Relaxed point defects in Na3Mo3MgCuO12 (Ia-3)

Each is one defect in a periodic cell, named by the atoms that it adds and removes. Nearby atoms may have rearranged, and its site needn't be the most stable one. Unless it was free, the lattice is the bulk crystal's, which may come from another functional.

Na in place of one O atom (Cu4Mg4Mo12Na13O47, charge +1), loosely relaxed in r2SCAN:
80
Lattice="6.3743 6.3743 -6.3743 6.3743 6.3743 6.3743 6.3743 -6.3743 -6.3743" pbc="T T T"
O 12.359 0.557 -10.896
Mo 11.237 -0.003 -9.625
Cu 9.79 3.133 -9.567
O 10.162 1.275 -9.051
O 14.565 2.456 -8.562
Mo 13.117 3.182 -7.809
O 9.155 3.513 -7.575
O 8.249 -0.377 -7.197
O 6.98 -4.484 -6.871
O 12.265 1.959 -6.836
O 13.479 4.522 -6.692
Mo 9.476 -1.479 -6.493
Mo 9.637 4.733 -6.389
Mg 12.638 -0.042 -6.342
Mg 12.764 6.411 -6.312
Na 9.47 1.626 -6.22
Na 15.794 4.952 -6.107
O 8.232 5.753 -6.014
O 6.976 1.945 -5.923
O 10.68 -0.405 -5.697
O 14.657 6.97 -5.668
O 15.482 2.769 -5.621
O 8.717 -2.633 -5.373
O 10.218 3.772 -5.025
Na 6.302 -3.159 -4.886
Mo 6.232 3.217 -4.917
Na 12.605 3.261 -4.733
O 13.548 0.816 -4.609
O 6.873 -0.549 -4.514
O 12.351 5.762 -4.306
O 9.943 7.407 -4
O 7.41 3.963 -3.851
O 16.53 5.142 -3.908
O 9.005 1.317 -3.823
O 5.052 2.507 -3.815
O 13.866 8.856 -3.683
Cu 9.3 -3.16 -3.603
Mo 7.921 0.063 -3.206
Na 11.127 0.078 -3.17
Cu 9.49 3.19 -3.178
Mo 11.083 6.346 -3.188
Na 14.413 6.522 -3.227
Na 4.892 -0.189 -3.051
Na 7.982 6.225 -2.986
O 14.101 3.654 -2.755
O 5.674 -2.633 -2.715
O 11.554 2.5 -2.686
O 8.967 -1.203 -2.573
O 10.069 5.059 -2.538
O 2.864 1.166 -2.261
O 6.83 0.657 -1.915
O 5.874 5.759 -1.912
O 11.897 7.226 -1.847
Na 13.333 9.919 -1.692
Mo 12.819 3.135 -1.647
Na 6.246 3.168 -1.631
O 8.837 2.71 -1.252
O 3.894 3.87 -1.283
Na 10.541 9.037 -1.256
O 10.741 0.505 -0.676
O 4.556 -0.573 -0.609
O 12.203 4.488 -0.639
O 8.234 6.422 -0.537
Na 9.814 4.683 -0.277
Mg 12.693 -0.041 -0.184
Na 3.122 1.586 0.001
Mo 9.535 1.646 -0.021
Mg 12.652 6.421 -0.035
O 11.936 10.716 0.188
O 5.631 1.899 0.513
O 10.686 6.722 0.68
O 6.726 4.479 0.761
Mo 9.001 7.371 0.794
O 10.297 2.733 1.147
Mo 6.176 3.107 1.714
O 4.918 3.576 2.9
O 9.255 4.982 2.864
Cu 9.556 9.439 3.02
Mo 8.259 6.406 3.204
O 6.753 5.857 4.15

Na in place of one Mo atom (Cu4Mg4Mo11Na13O48, charge -5), loosely relaxed in r2SCAN:
80
Lattice="6.3743 6.3743 -6.3743 6.3743 6.3743 6.3743 6.3743 -6.3743 -6.3743" pbc="T T T"
O 12.189 0.489 -10.953
O 10.176 -1.341 -10.076
Mo 11.195 -0.003 -9.562
O 10.171 1.333 -9.051
O 13.536 2.2 -9.063
O 12.189 -0.492 -8.17
Mo 12.581 3.135 -7.96
O 8.987 3.773 -7.723
O 8.576 -0.356 -7.206
O 13.595 4.251 -7.041
O 6.947 -4.55 -6.792
O 11.861 2.022 -6.722
Na 9.429 1.703 -6.578
Mo 9.653 -1.529 -6.426
Mo 9.533 4.784 -6.374
Mg 12.66 0.109 -6.281
Na 15.8 4.667 -6.166
Mg 12.802 6.232 -6.193
O 8.148 5.765 -5.845
O 7.224 2.123 -5.705
O 10.792 -0.442 -5.528
O 14.952 6.729 -5.542
O 8.666 -2.51 -5.377
O 10.037 3.629 -5.155
Na 6.499 -3.393 -4.777
Mo 6.207 3.237 -4.788
Na 12.521 3.258 -4.699
O 6.917 -0.371 -4.558
O 12.65 5.392 -4.541
O 13.199 0.734 -4.377
O 9.632 7.835 -4.054
O 5.133 2.323 -3.68
O 7.158 4.174 -3.684
O 9.072 1.377 -3.54
Cu 9.474 -3.248 -3.329
Na 4.814 -0.003 -3.193
Mo 7.995 -0.001 -3.188
Na 11.121 -0.001 -3.188
Na 8.211 6.374 -3.186
Na 11.151 6.374 -3.187
Na 14.106 6.377 -3.186
Cu 3.323 3.05 -3.05
Cu 9.475 3.245 -3.045
O 9.071 -1.38 -2.835
O 5.134 -2.327 -2.696
O 11.691 2.562 -2.629
O 2.663 1.128 -2.392
O 14.282 3.718 -2.388
O 9.631 4.911 -2.319
O 6.917 0.369 -1.817
O 12.648 7.358 -1.832
Na 12.521 9.492 -1.677
Na 6.5 3.388 -1.596
Mo 12.869 3.192 -1.491
O 10.036 9.117 -1.217
O 4.117 3.671 -1.101
O 8.666 2.508 -0.998
O 10.792 0.439 -0.847
O 4.468 -0.498 -0.555
O 8.148 6.979 -0.53
O 12.277 4.502 -0.44
Na 9.637 4.767 -0.155
Mg 12.802 6.516 -0.182
Mg 12.659 12.637 -0.094
Mo 9.533 7.96 0
Mo 9.653 1.527 0.051
Na 3.261 1.605 0.156
O 11.86 10.723 0.347
O 5.9 1.87 0.438
O 6.945 4.547 0.417
O 10.842 6.867 0.556
O 10.492 2.701 1.101
O 8.986 8.97 1.349
Mo 6.494 3.18 1.49
O 7.905 2.653 2.388
O 9.038 5.243 2.394
O 5.316 3.81 2.627
Cu 9.696 3.319 3.05
Mo 7.942 6.373 3.187
O 6.825 5.636 4.377

Na in place of one Mo atom (Cu4Mg4Mo11Na13O48, charge -4, atomic moments summing to 0.9 μB), loosely relaxed in r2SCAN:
80
Lattice="6.3743 6.3743 -6.3743 6.3743 6.3743 6.3743 6.3743 -6.3743 -6.3743" pbc="T T T"
O 12.195 0.494 -10.944
O 10.168 -1.34 -10.08
Mo 11.19 -0.003 -9.562
O 13.585 2.233 -9.067
O 10.164 1.33 -9.045
O 12.198 -0.495 -8.18
Mo 12.603 3.148 -7.966
O 9.001 3.784 -7.687
O 8.548 -0.388 -7.185
O 13.597 4.274 -7.045
O 6.92 -4.539 -6.814
O 11.885 2.026 -6.739
Na 9.43 1.706 -6.631
Mo 9.637 -1.534 -6.393
Mg 12.664 0.103 -6.284
Mo 9.543 4.792 -6.341
Mg 12.812 6.228 -6.181
Na 15.801 4.664 -6.114
O 8.172 5.801 -5.844
O 7.224 2.101 -5.703
O 14.924 6.759 -5.56
O 10.791 -0.443 -5.536
O 8.67 -2.526 -5.332
O 10.03 3.632 -5.105
Na 6.468 -3.396 -4.787
Mo 6.227 3.225 -4.783
Na 12.547 3.237 -4.7
O 6.924 -0.377 -4.55
O 12.657 5.375 -4.535
O 13.209 0.735 -4.378
O 9.656 7.812 -4.055
O 5.132 2.337 -3.68
O 7.205 4.145 -3.683
O 9.065 1.371 -3.542
Cu 9.54 9.454 -3.289
Na 4.802 -0.002 -3.191
Mo 7.993 0 -3.187
Na 11.137 0.002 -3.187
Na 8.183 6.374 -3.188
Na 11.179 6.373 -3.188
Na 14.115 6.377 -3.187
Cu 3.306 3.056 -3.059
Cu 9.538 3.292 -3.082
O 9.064 -1.371 -2.831
O 5.132 -2.342 -2.695
O 11.623 2.579 -2.634
O 2.671 1.133 -2.398
O 14.238 3.698 -2.426
O 9.655 4.935 -2.319
O 6.924 0.377 -1.824
O 12.654 7.372 -1.838
Na 12.55 9.509 -1.677
Na 6.473 3.395 -1.588
Mo 12.831 3.199 -1.51
O 10.029 9.112 -1.27
O 4.08 3.684 -1.095
O 8.668 2.523 -1.039
O 10.79 0.442 -0.838
O 4.481 -0.514 -0.542
O 8.173 6.942 -0.532
O 12.27 4.504 -0.438
Mg 12.812 6.517 -0.193
Na 9.644 4.77 -0.14
Mg 12.663 12.643 -0.092
Mo 9.637 1.533 0.021
Mo 9.544 7.951 -0.035
Na 3.268 1.6 0.14
O 5.893 1.867 0.436
O 6.918 4.535 0.442
O 11.882 10.719 0.361
O 10.855 6.883 0.543
O 10.452 2.69 1.098
O 9.003 8.959 1.311
Mo 6.454 3.171 1.509
O 7.858 2.673 2.43
O 9.046 5.238 2.398
O 5.242 3.789 2.631
Cu 9.679 3.313 3.059
Mo 7.951 6.373 3.186
O 6.833 5.637 4.376

Cu in place of one O atom (Cu5Mg4Mo12Na12O47, charge +1), loosely relaxed in r2SCAN:
80
Lattice="6.3743 6.3743 -6.3743 6.3743 6.3743 6.3743 6.3743 -6.3743 -6.3743" pbc="T T T"
O 12.3 0.591 -10.833
Mo 11.212 -0.02 -9.553
O 13.979 2.447 -9.002
O 10.143 1.234 -8.936
Mo 12.762 3.178 -7.937
O 9.073 3.721 -7.659
O 8.306 -0.434 -7.135
O 6.998 -4.487 -6.861
O 13.428 4.432 -6.861
O 12.059 1.955 -6.836
Mo 9.522 -1.539 -6.426
Mo 9.609 4.834 -6.39
Mg 12.796 6.342 -6.354
Mg 12.662 0.02 -6.321
Na 9.584 1.655 -6.35
Na 15.946 4.776 -6.31
O 7.062 1.969 -5.942
O 8.259 5.851 -5.837
O 10.723 -0.456 -5.662
O 14.708 6.817 -5.671
O 8.794 -2.664 -5.265
O 15.366 2.707 -5.258
O 10.223 3.786 -5.116
Na 6.302 -3.226 -4.783
Mo 6.347 3.196 -4.84
Na 12.729 3.191 -4.744
O 6.897 -0.557 -4.489
O 13.228 0.75 -4.451
O 12.339 5.613 -4.412
O 10.027 7.355 -4.015
O 9 1.35 -3.798
O 5.143 2.491 -3.758
O 7.537 3.905 -3.75
O 16.506 5.12 -3.832
O 14.061 8.913 -3.74
Cu 9.231 -3.097 -3.387
Cu 3.282 -3.156 -3.234
Na 4.767 -0.005 -3.156
Mo 7.94 0.072 -3.191
Cu 3.218 3.15 -3.216
Na 7.979 6.3 -3.236
Mo 11.156 6.252 -3.238
Na 14.421 6.323 -3.227
Na 11.099 0.185 -3.103
Cu 9.514 3.215 -3.147
O 5.212 -2.486 -2.673
O 14.036 3.777 -2.655
O 9.035 -1.173 -2.584
O 11.524 2.538 -2.644
O 2.662 1.211 -2.53
O 10.12 5.046 -2.478
O 12.176 7.102 -1.988
O 6.842 0.643 -1.902
O 5.898 5.735 -1.875
Cu 10.718 8.737 -1.812
Na 6.337 3.195 -1.597
Mo 12.777 3.17 -1.577
Na 13.27 9.726 -1.568
O 3.901 3.768 -1.23
O 8.824 2.669 -1.144
O 10.793 0.498 -0.679
O 4.494 -0.428 -0.611
O 8.261 6.731 -0.576
O 12.172 4.468 -0.503
Na 3.093 1.613 -0.068
Mg 12.716 -0.022 -0.041
Mo 9.55 1.571 0.03
Na 9.648 4.69 0.036
Mg 12.778 6.409 -0.045
Mo 9.528 7.783 0.068
O 12.057 10.802 0.411
O 5.783 1.868 0.569
O 10.843 6.777 0.684
O 6.749 4.498 0.753
O 10.281 2.645 1.231
Mo 6.291 3.099 1.733
O 9.033 5.172 2.452
O 5.054 3.444 3.024
Mo 7.95 6.389 3.132
O 6.851 5.701 4.371

Cu in place of one O atom (Cu5Mg4Mo12Na12O47, charge -1, atomic moments summing to 1.7 μB), loosely relaxed in r2SCAN:
80
Lattice="6.3743 6.3743 -6.3743 6.3743 6.3743 6.3743 6.3743 -6.3743 -6.3743" pbc="T T T"
O 12.312 0.693 -10.819
Mo 11.212 0.038 -9.57
O 14.014 2.537 -9.043
O 10.114 1.257 -8.905
Mo 12.784 3.19 -7.953
O 8.975 3.689 -7.571
O 8.268 -0.457 -7.073
O 12.124 1.944 -6.851
O 13.399 4.49 -6.905
O 7.037 -4.445 -6.829
Mo 9.538 -1.546 -6.439
Na 9.579 1.628 -6.352
Na 15.921 4.683 -6.388
Mo 9.597 4.812 -6.352
O 7.019 1.898 -5.933
O 10.794 -0.462 -5.781
O 8.316 5.883 -5.733
O 14.683 6.852 -5.745
O 8.9 -2.653 -5.218
O 15.139 2.849 -5.121
O 10.26 3.754 -5.106
Mo 6.282 3.147 -4.883
Na 6.397 -3.178 -4.76
Na 12.799 3.211 -4.759
O 6.934 -0.677 -4.482
O 12.364 5.719 -4.464
O 13.144 0.613 -4.408
O 9.056 1.239 -3.869
O 16.52 5.201 -3.89
O 10.065 7.586 -3.854
O 5.014 2.484 -3.839
O 7.483 3.757 -3.751
O 13.976 8.879 -3.743
Cu 3.217 -3.199 -3.212
Na 4.756 -0.087 -3.209
Mo 7.973 0.004 -3.211
Na 11.142 -0.022 -3.158
Cu 9.516 3.166 -3.207
Cu 15.88 3.222 -3.214
Mo 11.146 6.264 -3.247
Na 14.373 6.428 -3.231
Na 8.047 6.513 -2.943
O 5.184 -2.532 -2.675
O 11.545 2.495 -2.66
O 13.985 3.867 -2.622
O 10.004 5.082 -2.555
O 9.056 -1.227 -2.544
O 2.638 1.217 -2.506
O 6.846 0.649 -1.973
O 5.912 5.748 -1.931
O 12.152 7.137 -1.937
Na 6.325 3.192 -1.669
Na 13.155 9.776 -1.676
Mo 12.754 3.169 -1.573
Cu 10.745 8.492 -1.438
O 8.895 2.616 -1.262
O 3.846 3.766 -1.302
O 4.467 -0.473 -0.652
O 10.839 0.47 -0.658
O 12.087 4.44 -0.514
O 8.294 6.75 -0.521
Na 9.555 4.744 -0.092
Mg 0.017 0.017 0.018
Mg 6.388 0.013 -0.017
Na 3.199 1.63 0.006
Mo 9.573 1.561 -0.021
Mg 6.396 6.367 0.014
Mg 12.666 6.373 -0.011
O 5.687 1.912 0.434
O 6.99 4.402 0.445
O 12.126 10.843 0.403
Mo 9.482 7.78 0.453
O 10.821 6.581 0.844
O 10.238 2.649 1.199
Mo 6.351 3.154 1.548
O 5.133 3.852 2.64
O 8.965 5.071 2.597
Cu 3.198 3.197 3.138
Mo 7.932 6.371 3.189
O 6.858 5.74 4.477

Cu in place of one O atom (Cu5Mg4Mo12Na12O47, charge -3), loosely relaxed in r2SCAN:
80
Lattice="6.3743 6.3743 -6.3743 6.3743 6.3743 6.3743 6.3743 -6.3743 -6.3743" pbc="T T T"
O 12.236 0.734 -10.856
O 10.234 -1.209 -10.119
Mo 11.267 0.069 -9.517
Cu 9.62 3.195 -9.524
O 14.071 2.558 -9.059
O 10.142 1.287 -8.881
Mo 12.837 3.224 -7.966
O 9.117 3.643 -7.387
O 8.314 -0.469 -7.056
O 13.486 4.562 -7.004
O 7.066 -4.447 -6.756
O 12.171 2.039 -6.799
Na 15.916 4.659 -6.604
Mo 9.591 -1.518 -6.368
Na 9.474 1.626 -6.353
Mo 9.6 4.95 -6.27
O 6.911 1.862 -6.202
O 8.21 5.94 -5.81
O 10.815 -0.375 -5.736
O 14.725 6.828 -5.698
O 8.948 -2.647 -5.166
Mo 5.878 2.975 -5.217
O 15.158 2.955 -5.161
Na 6.387 -3.144 -4.767
O 10.275 4.123 -4.831
Na 12.926 3.204 -4.75
O 7.028 -0.638 -4.523
O 12.471 5.547 -4.532
O 13.14 0.664 -4.363
O 4.656 2.202 -3.998
O 10.037 7.349 -3.971
O 8.988 1.419 -3.929
O 6.937 3.424 -3.776
O 13.999 8.913 -3.677
Mo 11.025 5.874 -3.45
Cu 9.691 9.366 -3.268
Na 4.755 -0.107 -3.169
Mo 7.977 0.13 -3.242
Na 11.137 0.183 -3.167
Cu 8.865 3.379 -3.248
Na 14.276 6.373 -3.232
Cu 15.883 3.261 -3.15
O 5.234 -2.511 -2.699
O 11.714 2.488 -2.703
O 9.125 -1.019 -2.566
Na 8.214 6.692 -2.573
O 14.098 3.92 -2.517
O 9.798 4.956 -2.454
O 2.539 1.26 -2.363
O 11.993 6.825 -2.111
O 6.798 0.653 -1.994
O 6.044 5.913 -1.873
Na 6.132 3.007 -1.723
Na 13.223 9.829 -1.678
Mo 12.838 3.15 -1.546
Cu 10.826 8.267 -1.471
O 8.751 2.577 -1.218
O 3.943 3.799 -1.211
O 4.468 -0.382 -0.677
O 10.844 0.599 -0.707
O 12.102 4.367 -0.481
O 8.427 6.912 -0.287
Na 9.525 4.831 -0.087
Mg 12.625 6.31 -0.119
Mg 6.409 0.009 0
Mg 12.694 0.022 0.003
Mo 9.546 1.601 0
Na 3.176 1.653 0.118
Mg 6.513 6.459 0.079
O 11.946 10.891 0.275
O 5.764 1.918 0.421
O 7.041 4.464 0.506
Mo 9.774 7.897 0.664
O 10.876 6.412 0.892
O 10.189 2.727 1.196
Mo 6.402 3.164 1.554
O 5.115 3.82 2.572
O 9.003 5.092 2.735
Mo 7.931 6.408 3.227
O 6.796 5.754 4.456

Cu in place of one O atom (Cu5Mg4Mo12Na12O47, charge -2, atomic moments summing to 0.9 μB), loosely relaxed in r2SCAN:
80
Lattice="6.3743 6.3743 -6.3743 6.3743 6.3743 6.3743 6.3743 -6.3743 -6.3743" pbc="T T T"
O 12.271 0.72 -10.83
O 10.241 -1.223 -10.148
Cu 9.634 3.178 -9.552
Mo 11.272 0.045 -9.516
O 14.109 2.558 -9.051
O 10.139 1.255 -8.883
Mo 12.865 3.219 -7.963
O 9.085 3.633 -7.479
O 8.32 -0.472 -7.044
O 13.472 4.555 -6.98
O 7.068 -4.454 -6.773
O 12.174 2.032 -6.82
Na 15.92 4.727 -6.53
Mo 9.591 -1.529 -6.365
Na 9.458 1.607 -6.369
Mo 9.584 4.898 -6.338
O 6.945 1.879 -6.17
O 8.214 5.899 -5.862
O 10.814 -0.404 -5.703
O 14.723 6.835 -5.706
O 8.934 -2.658 -5.172
O 15.147 2.938 -5.179
Mo 5.924 3.011 -5.201
O 10.24 4.099 -4.911
Na 6.382 -3.156 -4.769
Na 12.903 3.22 -4.748
O 7.016 -0.628 -4.501
O 12.465 5.577 -4.519
O 13.162 0.676 -4.378
O 4.66 2.235 -4.051
O 10.04 7.321 -4.008
O 8.992 1.431 -3.901
O 6.972 3.47 -3.765
O 13.977 8.882 -3.699
Mo 11.08 5.942 -3.375
Cu 9.61 9.379 -3.273
Na 4.759 -0.106 -3.19
Mo 7.968 0.146 -3.222
Na 11.111 0.222 -3.17
Cu 15.879 3.254 -3.164
Cu 8.935 3.372 -3.227
Na 14.325 6.355 -3.215
O 5.256 -2.531 -2.689
O 11.696 2.507 -2.708
Na 8.183 6.632 -2.624
O 9.106 -1.006 -2.541
O 14.094 3.912 -2.53
O 9.854 4.963 -2.456
O 2.543 1.248 -2.418
O 12.09 6.872 -2.065
O 6.791 0.679 -1.976
O 6.029 5.872 -1.861
Na 6.185 3.078 -1.688
Na 13.217 9.814 -1.674
Mo 12.833 3.152 -1.552
Cu 10.851 8.292 -1.508
O 8.753 2.63 -1.187
O 3.938 3.791 -1.213
O 4.461 -0.41 -0.668
O 10.842 0.624 -0.693
O 12.109 4.381 -0.492
O 8.419 6.904 -0.323
Na 9.53 4.838 -0.071
Mg 12.655 6.314 -0.075
Mg 6.411 0.009 0.001
Mg 12.69 0.033 0.008
Mo 9.542 1.623 0.014
Na 3.14 1.638 0.055
Mg 6.511 6.463 0.069
O 11.968 10.904 0.269
O 5.758 1.907 0.443
O 6.954 4.464 0.589
Mo 9.768 7.917 0.609
O 10.868 6.445 0.868
O 10.195 2.729 1.227
Mo 6.343 3.136 1.599
O 5.061 3.72 2.684
O 8.976 5.087 2.706
Mo 7.902 6.388 3.226
O 6.777 5.744 4.455

Cu in place of one Mo atom (Cu5Mg4Mo11Na12O48, charge -5), loosely relaxed in r2SCAN:
80
Lattice="6.3743 6.3743 -6.3743 6.3743 6.3743 6.3743 6.3743 -6.3743 -6.3743" pbc="T T T"
O 12.228 0.539 -10.905
O 10.153 -1.314 -10.123
Mo 11.189 -0.002 -9.563
O 13.726 2.381 -9.07
O 10.149 1.308 -9.004
Mo 12.653 3.188 -7.944
O 8.96 3.773 -7.665
O 8.446 -0.403 -7.113
O 13.512 4.377 -6.918
O 6.992 -4.513 -6.799
O 11.974 1.985 -6.771
Mo 9.613 -1.544 -6.387
Na 9.496 1.661 -6.408
Mo 9.572 4.795 -6.359
Mg 12.713 0.082 -6.321
Na 15.871 4.71 -6.339
Mg 12.764 6.293 -6.208
O 7.137 1.995 -5.83
O 8.225 5.814 -5.775
O 10.806 -0.419 -5.612
O 14.82 6.777 -5.636
O 8.771 -2.579 -5.234
O 10.118 3.604 -5.174
O 15.336 2.595 -5.081
Na 6.439 -3.202 -4.757
Mo 6.278 3.184 -4.805
Na 12.51 3.393 -4.662
O 6.889 -0.49 -4.521
O 12.41 5.581 -4.487
O 13.2 0.683 -4.414
O 9.886 7.733 -3.883
O 9.056 1.333 -3.677
O 5.143 2.361 -3.685
O 7.351 3.992 -3.679
Na 4.78 -0.002 -3.187
Mo 7.977 -0.002 -3.188
Na 11.136 -0.002 -3.187
Na 8.245 6.373 -3.189
Cu 11.153 6.373 -3.19
Na 14.052 6.375 -3.186
Cu 9.539 9.464 -3.248
Cu 3.262 3.095 -3.09
Cu 9.536 3.283 -3.126
O 5.142 -2.365 -2.69
O 9.056 -1.338 -2.701
O 11.594 2.495 -2.586
O 14.118 3.76 -2.534
O 9.884 5.016 -2.49
O 2.675 1.176 -2.449
O 6.892 0.485 -1.853
O 12.407 7.165 -1.887
O 5.854 5.833 -1.846
Na 12.509 9.353 -1.713
Na 6.441 3.198 -1.618
Mo 12.809 3.178 -1.51
O 10.117 9.143 -1.199
O 8.771 2.576 -1.144
O 3.994 3.685 -1.149
O 10.806 0.415 -0.763
O 4.462 -0.476 -0.619
O 8.224 6.933 -0.598
O 12.219 4.44 -0.388
Na 9.697 4.788 -0.302
Mg 12.762 6.454 -0.166
Mg 12.714 12.664 -0.054
Mo 9.613 1.542 0.01
Mo 9.573 7.949 -0.015
Na 3.325 1.583 0.303
O 5.842 1.932 0.387
O 6.992 4.51 0.425
O 11.975 10.761 0.395
O 10.836 6.844 0.619
O 10.367 2.688 1.148
Mo 6.432 3.194 1.51
O 9.049 5.196 2.449
O 7.74 2.612 2.536
O 5.218 3.878 2.585
Cu 9.634 3.275 3.09
Mo 7.95 6.374 3.186
O 6.827 5.69 4.414

Cu in place of one Mo atom (Cu5Mg4Mo11Na12O48, charge -3), relaxed in r2SCAN:
80
Lattice="6.3743 6.3743 -6.3743 6.3743 6.3743 6.3743 6.3743 -6.3743 -6.3743" pbc="T T T"
O 12.177 0.545 -10.899
Mo 11.126 -0.004 -9.562
Cu 9.502 3.289 -9.337
O 10.067 1.273 -8.973
O 13.699 2.332 -8.962
O 12.177 -0.549 -8.225
Mo 12.594 3.161 -7.895
O 9.158 3.809 -7.239
O 6.99 -4.53 -6.925
O 8.405 -0.538 -6.868
O 13.374 4.424 -6.906
O 11.886 2.007 -6.708
Na 15.869 4.586 -6.652
Mg 12.631 0.074 -6.274
Mg 12.749 6.396 -6.291
Mo 9.625 -1.632 -6.21
Na 9.497 1.787 -6.092
Mo 9.627 5.048 -6.027
O 8.077 5.905 -5.89
O 7.003 1.948 -5.84
O 10.842 -0.51 -5.511
O 8.918 -2.813 -5.091
Mo 6.218 3.211 -4.854
Na 6.427 -3.238 -4.715
Na 12.593 3.538 -4.677
O 10.168 3.948 -4.725
O 10 6.785 -4.461
O 6.82 -0.683 -4.438
O 13.183 0.737 -4.366
O 12.573 5.832 -4.45
O 8.981 1.181 -3.879
O 7.32 4.043 -3.787
O 16.444 5.092 -3.779
O 5.057 2.482 -3.732
Cu 9.991 8.563 -3.66
O 14.114 8.979 -3.737
Na 4.731 -0.006 -3.192
Mo 7.904 -0.003 -3.186
Na 11.066 -0.018 -3.182
Na 8.047 6.376 -3.192
Cu 11.346 6.379 -3.189
Na 14.314 6.37 -3.189
Cu 10.001 4.195 -2.715
O 5.056 -2.488 -2.644
O 11.499 2.715 -2.599
O 14.113 3.766 -2.64
O 8.978 -1.19 -2.493
O 2.647 1.216 -2.516
O 6.824 0.682 -1.933
O 10 5.971 -1.914
O 12.576 6.915 -1.927
Na 6.429 3.236 -1.66
O 10.173 8.799 -1.651
Na 12.596 9.21 -1.698
Mo 12.828 3.218 -1.553
O 8.914 2.81 -1.279
O 3.953 3.743 -1.094
O 10.84 0.506 -0.863
O 4.477 -0.417 -0.617
O 8.077 6.842 -0.485
Mo 9.63 7.695 -0.353
O 12.265 4.389 -0.342
Na 3.216 1.614 -0.168
Mo 9.624 1.63 -0.162
Mg 12.63 -0.077 -0.1
Mg 12.751 6.353 -0.085
Na 9.59 4.757 0.168
O 5.887 1.986 0.342
O 11.886 10.736 0.33
O 8.404 0.538 0.499
O 6.992 4.527 0.551
O 10.854 6.786 0.615
O 9.162 8.933 0.861
O 10.329 2.629 1.095
Mo 6.453 3.155 1.553
O 9.022 5.157 2.515
O 5.13 3.664 2.602
Cu 9.499 9.452 2.951
Mo 7.925 6.373 3.187
O 6.811 5.634 4.368

Cu in place of one Mo atom (Cu5Mg4Mo11Na12O48, charge -1, atomic moments summing to 1.9 μB), loosely relaxed in r2SCAN:
80
Lattice="6.3743 6.3743 -6.3743 6.3743 6.3743 6.3743 6.3743 -6.3743 -6.3743" pbc="T T T"
O 12.244 0.608 -10.849
Mo 11.168 -0.002 -9.562
O 13.888 2.534 -9.047
O 10.106 1.262 -8.935
Mo 12.713 3.209 -7.927
O 8.926 3.802 -7.652
O 8.351 -0.509 -7.025
O 12.049 1.943 -6.857
O 6.952 -4.453 -6.808
O 13.437 4.415 -6.833
Na 9.536 1.62 -6.488
Mg 12.733 0.022 -6.36
Mo 9.587 -1.59 -6.343
Mo 9.553 4.784 -6.335
Na 15.909 4.751 -6.261
Mg 12.74 6.299 -6.14
O 7.065 1.958 -5.915
O 10.799 -0.458 -5.677
O 8.262 5.852 -5.725
O 14.726 6.883 -5.724
O 10.147 3.567 -5.193
O 8.899 -2.695 -5.136
O 15.302 2.568 -5.097
Na 6.349 -3.187 -4.763
Mo 6.339 3.163 -4.822
Na 12.649 3.317 -4.683
O 6.882 -0.533 -4.499
O 13.215 0.648 -4.441
O 12.427 5.558 -4.32
O 16.481 5.108 -3.815
O 9.026 1.307 -3.714
O 5.13 2.439 -3.747
O 7.513 3.838 -3.702
O 9.948 7.681 -3.61
Na 4.743 -0.001 -3.186
Mo 7.949 -0.003 -3.187
Na 11.144 -0.002 -3.188
Cu 9.561 3.299 -3.223
Na 8.108 6.372 -3.187
Cu 11.21 6.372 -3.185
Na 14.231 6.374 -3.186
Cu 9.563 9.445 -3.152
Cu 3.227 3.135 -3.131
O 9.947 5.063 -2.765
O 9.027 -1.313 -2.661
O 5.13 -2.443 -2.629
O 11.55 2.514 -2.65
O 14.087 3.752 -2.553
O 2.659 1.198 -2.492
O 12.427 7.191 -2.053
O 6.883 0.528 -1.876
O 5.871 5.763 -1.902
Na 12.651 9.43 -1.692
Na 6.35 3.182 -1.612
Mo 12.759 3.192 -1.556
O 8.898 2.692 -1.24
O 3.937 3.734 -1.181
O 10.146 9.178 -1.182
O 10.798 0.456 -0.699
O 8.262 6.893 -0.649
O 4.47 -0.506 -0.537
O 12.122 4.48 -0.493
Na 9.676 4.828 -0.388
Mg 12.74 6.448 -0.235
Mo 9.587 1.589 -0.032
Mo 9.554 7.961 -0.039
Mg 12.733 12.724 -0.016
Na 3.302 1.543 0.387
O 6.952 4.45 0.432
O 5.748 1.892 0.492
O 10.844 6.875 0.537
O 12.049 10.803 0.481
O 10.312 2.639 1.18
Mo 6.386 3.18 1.555
O 9.034 5.176 2.492
O 7.714 2.622 2.553
O 5.176 3.858 2.648
Cu 9.602 3.237 3.13
Mo 7.944 6.374 3.186
O 6.842 5.725 4.441
